Relaxed point defects in AgVCs2Te4 (Fddd)

Each is one defect in a periodic cell, named by the atoms that it adds and removes. Nearby atoms may have rearranged, and its site needn't be the most stable one. Unless it was free, the lattice is the bulk crystal's, which may come from another functional.

One Ag vacancy (Ag7Cs16Te32V8), relaxed in r2SCAN+rVV10:
63
Lattice="12.6613 0 0 0 14.9868 0 0 -22.4802 13.0531" pbc="T T T"
Cs 2.358 -1.826 1.515
Cs 8.757 -1.824 1.512
Cs 5.487 5.571 1.512
Cs 11.886 5.573 1.515
Te 5.37 0.389 1.75
Te 8.873 3.357 1.75
Te 2.181 7.891 1.764
Te 8.505 7.88 1.766
Te 12.063 10.843 1.764
Te 5.739 10.853 1.766
Te 11.799 0.551 1.85
Te 2.445 3.196 1.85
V 0.791 -5.62 3.263
Ag 3.964 -5.62 3.263
V 7.122 -5.62 3.263
Ag 10.28 -5.62 3.263
V 3.977 1.873 3.263
Ag 7.122 1.873 3.263
V 10.267 1.873 3.263
Te 2.445 0.551 4.676
Te 11.799 3.196 4.676
Te 5.739 -7.107 4.76
Te 12.063 -7.096 4.762
Te 2.181 -4.144 4.762
Te 8.505 -4.134 4.76
Te 8.873 0.389 4.776
Te 5.37 3.357 4.776
Cs 5.487 -1.824 5.014
Cs 11.886 -1.826 5.012
Cs 2.358 5.573 5.012
Cs 8.757 5.571 5.014
Cs 3.939 -13.134 8.006
Cs 10.305 -13.093 8.006
Cs 0.791 -5.62 8.042
Cs 7.122 -5.62 8.036
Te 0.981 -10.841 8.29
Te 7.313 -10.842 8.291
Te 3.763 -7.893 8.285
Te 10.095 -7.89 8.289
Te 4.149 -3.35 8.289
Te 10.481 -3.347 8.285
Te 0.601 -0.399 8.29
Te 6.931 -0.399 8.291
Ag 2.378 -16.86 9.79
V 5.54 -16.86 9.79
Ag 8.709 -16.86 9.79
V 11.87 -16.86 9.79
V 2.374 -9.367 9.79
Ag 5.535 -9.367 9.79
V 8.704 -9.367 9.79
Ag 11.866 -9.367 9.79
Te 0.601 -18.334 11.289
Te 6.931 -18.335 11.288
Te 4.149 -15.383 11.291
Te 10.481 -15.387 11.295
Te 3.763 -10.84 11.295
Te 10.095 -10.844 11.291
Te 0.981 -7.892 11.289
Te 7.313 -7.892 11.288
Cs 0.791 -13.113 11.537
Cs 7.122 -13.113 11.543
Cs 3.939 -5.6 11.574
Cs 10.305 -5.64 11.574
